Relaxed structures: In0.125Ga0.875As0.125Sb0.875/In0.5625Al0.4375As on In0.55Ga0.45As(001)

Each layer is strained to the substrate's lattice, and an alloy is one quasirandom cell.

Bulk In0.125Ga0.875As0.125Sb0.875, strained in its (001) plane (2 As, 14 Ga, 2 In and 14 Sb atoms), relaxed in r2SCAN+rVV10:
32
Lattice="8.3297 0 0 0 8.3297 0 0 0 12.5952" pbc="T T T"
Ga 4.147 4.278 0.721
Ga 0.013 4.197 0.805
Ga 4.074 8.222 0.819
In 0.099 8.304 0.906
Sb 2.101 4.195 2.35
Sb 6.227 4.183 2.332
As 2.199 8.301 2.434
Sb 6.144 8.31 2.433
Ga 2.118 2.005 3.849
Ga 6.219 2.106 3.943
Ga 2.104 6.325 3.866
Ga 6.235 6.221 3.968
Sb 0.025 2.065 5.482
Sb 4.142 2.079 5.506
Sb 4.129 6.245 5.487
Sb 0.041 6.26 5.46
Ga 4.12 4.174 7.042
Ga 0.044 4.192 7.058
Ga 0.023 8.296 7.082
Ga 4.144 8.314 7.061
Sb 6.22 4.269 8.568
Sb 6.23 8.226 8.597
Sb 2.111 4.186 8.677
Sb 2.101 8.312 8.689
Ga 2.109 2.093 10.218
In 6.224 2.085 10.225
Ga 2.186 6.239 10.305
Ga 6.121 6.246 10.304
Sb 8.324 6.192 11.744
Sb 0.096 2.146 11.836
As 4.142 6.268 11.836
Sb 4.07 2.061 11.92

Bulk In0.5625Al0.4375As, strained in its (001) plane (7 Al, 16 As and 9 In atoms), relaxed in r2SCAN+rVV10:
32
Lattice="8.3297 0 0 0 8.3297 0 0 0 11.8004" pbc="T T T"
Al 4.2 4.197 0.785
In 8.295 4.198 0.793
In 4.201 8.293 0.791
In 8.292 8.288 0.797
As 2.181 4.279 2.19
As 6.147 4.166 2.304
As 2.082 8.223 2.33
As 6.244 0 2.443
In 2.097 2.134 3.714
Al 6.231 2.131 3.72
Al 2.098 6.199 3.707
Al 6.231 6.201 3.714
As 8.329 6.133 5.049
As 4.165 6.145 5.074
As 4.275 2.18 5.188
As 8.22 2.188 5.161
Al 4.196 4.199 6.583
Al 8.298 4.197 6.578
In 4.2 8.294 6.583
In 8.29 8.292 6.58
As 2.083 4.169 7.882
As 6.246 4.281 7.997
As 2.089 0.004 8.086
As 6.234 8.227 8.202
In 2.107 2.146 9.561
In 6.227 2.142 9.561
In 2.105 6.191 9.561
Al 6.23 6.197 9.561
As 8.224 6.233 10.974
As 0.003 2.087 11.091
As 4.278 6.133 11.064
As 4.167 2.189 11.18

A superlattice of the two layers (11 Al, 27 As, 21 Ga, 16 In and 21 Sb atoms), relaxed in r2SCAN:
96
Lattice="8.3297 0 0 0 8.3297 0 0 0 36.6111" pbc="T T T"
Ga 8.312 4.177 0.741
Ga 4.179 4.172 0.785
In 0.059 8.315 0.786
Ga 4.108 8.322 0.873
Sb 2.067 4.147 2.312
As 2.151 0.017 2.372
Sb 6.26 4.182 2.367
Sb 6.187 8.318 2.452
Ga 2.095 6.33 3.779
Ga 2.081 1.999 3.853
Ga 6.258 2.105 3.961
Ga 6.241 6.228 3.983
Sb 0.066 6.262 5.44
Sb 0.031 2.063 5.522
Sb 4.141 2.079 5.478
Sb 4.102 6.249 5.451
Ga 4.114 4.176 7.022
Ga 4.134 8.316 7.037
Ga 0.052 4.207 7.058
Ga 0.03 8.281 7.086
Sb 6.219 4.272 8.557
Sb 6.223 8.22 8.581
Sb 2.113 4.189 8.677
Sb 2.105 8.311 8.686
Ga 2.102 2.093 10.214
In 6.235 2.081 10.217
Ga 2.186 6.243 10.303
Ga 6.127 6.248 10.298
Sb 8.328 6.208 11.755
As 4.144 6.266 11.82
Sb 0.101 2.132 11.852
Sb 4.068 2.062 11.904
Ga 4.141 4.28 13.299
Ga 0.023 4.199 13.398
Ga 4.069 8.217 13.391
In 0.11 8.302 13.554
Sb 6.219 4.178 14.901
Sb 2.115 4.211 14.952
Sb 6.11 8.316 15.027
As 2.239 8.28 15.058
Ga 2.166 2.01 16.435
Ga 6.172 2.118 16.53
Ga 6.204 6.211 16.536
Ga 2.142 6.314 16.531
Sb 0.025 2.037 17.961
Sb 0 6.288 18.01
Sb 4.14 2.163 18.164
Sb 4.18 6.16 18.161
In 0.009 4.154 19.741
In 8.3 0.006 19.855
Al 4.166 4.171 19.862
In 4.197 8.319 19.875
As 2.154 4.249 21.255
As 6.187 4.153 21.294
As 2.077 8.244 21.408
As 6.256 0.012 21.5
Al 2.088 6.197 22.75
Al 6.246 6.189 22.736
In 2.091 2.13 22.812
Al 6.242 2.142 22.767
As 4.172 6.137 24.101
As 8.326 6.128 24.099
As 4.29 2.184 24.246
As 8.209 2.19 24.235
Al 4.2 4.204 25.634
Al 8.297 4.201 25.638
In 4.205 8.284 25.63
In 8.285 8.285 25.64
As 2.086 4.174 26.934
As 2.09 0.005 27.143
As 6.246 4.286 27.051
As 6.233 8.226 27.264
In 6.232 2.149 28.617
In 2.102 2.154 28.622
In 2.099 6.19 28.623
Al 6.234 6.193 28.618
As 8.217 6.21 30.043
As 4.281 6.124 30.112
As 8.328 2.107 30.166
As 4.17 2.195 30.235
Al 4.203 4.201 31.646
In 4.201 8.286 31.625
In 8.283 8.283 31.64
In 8.272 4.202 31.712
As 2.201 4.295 33.059
As 6.104 4.172 33.227
As 2.083 8.209 33.153
As 6.235 8.326 33.286
In 2.126 2.117 34.523
Al 6.199 2.093 34.6
Al 2.121 6.218 34.574
Al 6.2 6.239 34.614
As 8.249 2.176 35.942
As 0.011 6.151 35.879
As 4.144 6.267 36.032
As 4.236 2.06 36.089
